Relaxed point defects in LiIO3 (P63)

Each is one defect in a periodic cell, named by the atoms that it adds and removes. Nearby atoms may have rearranged, and its site needn't be the most stable one. Unless it was free, the lattice is the bulk crystal's, which may come from another functional.

One interstitial H atom (HI16Li16O48, charge +1), loosely relaxed in r2SCAN+rVV10:
81
Lattice="0 0 -10.0991 -5.4361 -9.4156 0 -10.8722 0 0" pbc="T T T"
I -2.7 -1.576 -10.088
Li -8.147 -4.712 -9.765
Li -5.414 -0.021 -9.756
Li -16.295 -9.395 -9.72
Li -13.581 -4.717 -9.716
O -12.025 -8.226 -8.478
O -8.539 -6.333 -8.452
O -9.335 -3.559 -8.468
O -5.875 -1.608 -8.463
O -14.695 -8.992 -8.413
O -9.227 -9.008 -8.439
O -14.047 -6.304 -8.407
O -11.994 -4.307 -8.426
O -6.564 -4.291 -8.441
O -3.901 -3.547 -8.41
O -11.293 -1.626 -8.449
O -6.543 -8.229 -8.319
I -13.556 -7.847 -7.59
I -10.868 -3.165 -7.585
I -5.458 -3.136 -7.581
I -8.145 -7.855 -7.548
Li -8.175 -4.707 -7.256
Li -13.58 -4.693 -7.194
Li -10.865 -0.083 -7.208
Li -5.424 -0.013 -7.232
O -10.48 -7.829 -5.923
O -12.432 -5.887 -5.886
O -9.755 -5.174 -5.945
O -7.786 -3.107 -5.935
O -2.298 -3.116 -5.899
O -4.305 -1.203 -5.925
O -9.735 -1.137 -5.855
O -7.068 -0.435 -5.911
O -1.651 -0.44 -5.913
O -6.924 -5.95 -5.818
O -4.353 -5.078 -5.748
O -4.829 -7.778 -5.552
I -10.873 -6.291 -5.047
I -8.173 -1.579 -5.035
I -2.769 -1.589 -5.044
H -15.123 -8.154 -4.796
I -5.467 -6.102 -4.775
Li -8.244 -4.689 -4.709
Li -5.455 0.001 -4.703
Li -13.529 -4.688 -4.649
Li -0.218 -0.165 -4.628
O -14.67 -8.88 -3.486
O -9.263 -8.975 -3.405
O -6.602 -8.227 -3.371
O -8.566 -6.306 -3.388
O -11.973 -4.281 -3.36
O -6.508 -4.25 -3.442
O -9.331 -3.518 -3.408
O -5.862 -1.587 -3.379
O -12.018 -8.186 -3.35
O -14.006 -6.273 -3.319
O -3.87 -3.493 -3.326
O -11.328 -1.602 -3.335
I -13.556 -7.814 -2.474
I -8.161 -7.842 -2.513
I -10.861 -3.142 -2.499
I -5.43 -3.103 -2.49
Li -10.846 -9.402 -2.169
Li -8.165 -4.709 -2.179
Li -5.448 -9.391 -2.134
Li -13.566 -4.669 -2.122
O -10.408 -7.83 -0.856
O -4.975 -7.789 -0.865
O -12.421 -5.941 -0.857
O -6.966 -5.873 -0.9
O -9.761 -5.147 -0.891
O -4.322 -5.102 -0.85
O -7.734 -3.096 -0.896
O -4.24 -1.21 -0.883
O -9.678 -1.133 -0.903
O -7.022 -0.428 -0.878
O -2.225 -3.108 -0.84
O -1.601 -0.397 -0.822
I -10.852 -6.294 -0.004
I -5.435 -6.256 -0.004
I -8.151 -1.561 -0.023

One interstitial H atom (HI16Li16O48, charge -1), loosely relaxed in r2SCAN+rVV10:
81
Lattice="0 0 -10.0991 -5.4361 -9.4156 0 -10.8722 0 0" pbc="T T T"
I -10.867 -6.276 -10.067
I -5.342 -6.236 -10.006
I -8.202 -1.65 -9.991
I -2.789 -1.413 -10.025
Li -8.145 -4.835 -9.835
Li -2.624 -4.504 -9.759
Li -5.405 -0.044 -9.836
Li -5.486 -9.372 -9.578
O -9.107 -9.251 -8.866
O -8.79 -6.461 -8.816
O -5.902 -1.708 -8.516
O -12.016 -8.36 -8.448
O -13.963 -6.427 -8.365
O -6.639 -4.338 -8.399
O -3.971 -3.639 -8.398
O -9.452 -3.492 -8.426
O -14.677 -9.087 -8.291
O -6.549 -8.073 -8.331
O -12.082 -4.216 -8.343
O -11.38 -1.503 -8.289
I -8.203 -7.745 -7.613
I -13.511 -7.953 -7.491
I -5.502 -3.203 -7.548
I -10.966 -3.071 -7.488
Li -5.265 -0.125 -7.412
Li -8.332 -4.767 -7.336
Li -2.814 -4.807 -7.217
Li -5.487 -9.263 -7.073
O -7.631 -6.368 -6.519
O -4.443 -4.981 -5.989
O -10.747 -7.753 -5.882
O -10.018 -5.082 -5.892
O -7.83 -3.273 -5.89
O -2.3 -2.935 -5.909
O -4.234 -1.008 -5.936
O -7.049 -0.637 -5.922
O -4.843 -7.821 -5.792
O -12.663 -5.819 -5.728
O -9.715 -1.239 -5.727
O -1.561 -0.27 -5.735
I -11.068 -6.229 -4.966
I -5.385 -6.239 -4.963
I -8.147 -1.735 -4.971
I -2.739 -1.421 -5.001
Li -8.238 -4.978 -4.888
Li -10.979 -9.408 -4.784
Li -2.794 -4.443 -4.739
Li -16.236 -9.37 -4.548
H -3.81 -6.439 -3.544
O -9.152 -8.886 -3.418
O -8.553 -6.229 -3.4
O -12.039 -4.181 -3.391
O -6.57 -4.213 -3.365
O -9.424 -3.438 -3.375
O -5.738 -1.62 -3.402
O -12.011 -8.387 -3.261
O -3.894 -3.636 -3.327
O -6.498 -8.084 -3.222
O -11.385 -1.501 -3.232
O -14.633 -9.011 -3.092
O -13.787 -6.395 -3.051
I -8.115 -7.726 -2.47
I -5.408 -3.14 -2.469
I -10.958 -3.075 -2.434
Li -8.226 -4.576 -2.261
I -13.413 -8.051 -2.18
Li -5.211 -0.05 -2.247
Li -13.511 -4.63 -2.075
Li -5.458 -9.358 -1.987
O -4.269 -1.212 -0.992
O -10.577 -7.804 -0.902
O -6.857 -5.906 -0.862
O -9.765 -5.175 -0.903
O -2.196 -2.932 -0.924
O -7.11 -0.536 -0.865
O -12.412 -5.818 -0.826
O -4.265 -5.082 -0.803
O -7.801 -3.16 -0.804
O -4.83 -7.789 -0.707
O -9.767 -1.212 -0.69
O -1.654 -0.235 -0.739

One interstitial H atom (HI16Li16O48, atomic moments summing to 0.8 μB), loosely relaxed in r2SCAN+rVV10:
81
Lattice="0 0 -10.0991 -5.4361 -9.4156 0 -10.8722 0 0" pbc="T T T"
I -10.865 -6.28 -10.081
I -5.451 -6.251 -10.068
I -2.701 -1.553 -10.057
I -8.16 -1.535 -10.073
Li -10.851 -9.399 -9.747
Li -5.42 -9.387 -9.72
Li -13.587 -4.708 -9.716
Li -8.161 -4.682 -9.717
O -14.616 -9.033 -8.513
O -11.992 -8.212 -8.534
O -9.201 -9 -8.435
O -14.053 -6.336 -8.423
O -8.527 -6.337 -8.416
O -11.989 -4.312 -8.437
O -6.534 -4.28 -8.428
O -9.318 -3.569 -8.386
O -3.876 -3.528 -8.412
O -11.271 -1.64 -8.42
O -5.857 -1.602 -8.441
O -6.528 -8.243 -8.336
I -13.536 -7.878 -7.607
I -5.429 -3.132 -7.562
I -8.109 -7.861 -7.527
I -10.877 -3.182 -7.546
Li -10.844 -9.408 -7.243
Li -13.605 -4.737 -7.192
Li -8.132 -4.743 -7.195
Li -10.75 -0.06 -7.201
O -15.476 -8.07 -6.011
O -10.5 -7.819 -5.908
O -6.997 -5.976 -5.907
O -12.442 -5.866 -5.858
O -9.768 -5.162 -5.908
O -4.332 -5.088 -5.886
O -7.664 -3.188 -5.865
O -2.324 -3.108 -5.879
O -9.72 -1.36 -5.85
O -4.29 -1.166 -5.909
O -7.081 -0.481 -5.892
O -1.626 -0.451 -5.884
H -14.907 -8.261 -5.256
I -10.889 -6.284 -5.025
I -8.141 -1.662 -5.01
I -2.763 -1.575 -5.02
I -5.484 -6.095 -4.885
Li -10.909 -9.414 -4.696
Li -8.224 -4.729 -4.655
Li -2.726 -4.692 -4.661
Li -0.109 -0.136 -4.67
O -14.696 -8.937 -3.452
O -9.267 -8.934 -3.393
O -12.06 -8.161 -3.371
O -6.602 -8.216 -3.377
O -8.557 -6.277 -3.355
O -9.396 -3.535 -3.389
O -3.974 -3.509 -3.351
O -14.073 -6.275 -3.33
O -12.044 -4.261 -3.337
O -6.681 -4.08 -3.282
O -11.358 -1.59 -3.331
O -5.839 -1.506 -3.342
I -13.612 -7.823 -2.494
I -8.144 -7.822 -2.5
I -10.915 -3.132 -2.48
I -5.475 -3.033 -2.432
Li -10.86 -9.333 -2.162
Li -5.452 -9.396 -2.145
Li -2.781 -4.659 -2.133
Li -8.19 -4.649 -2.125
O -10.402 -7.792 -0.876
O -5.01 -7.775 -0.86
O -9.782 -5.106 -0.85
O -9.688 -1.134 -0.872
O -7.033 -0.424 -0.864
O -12.427 -5.916 -0.84
O -6.988 -5.86 -0.849
O -4.342 -5.096 -0.822
O -7.751 -3.078 -0.835
O -2.279 -3.082 -0.848
O -4.228 -1.136 -0.843
O -1.585 -0.403 -0.807
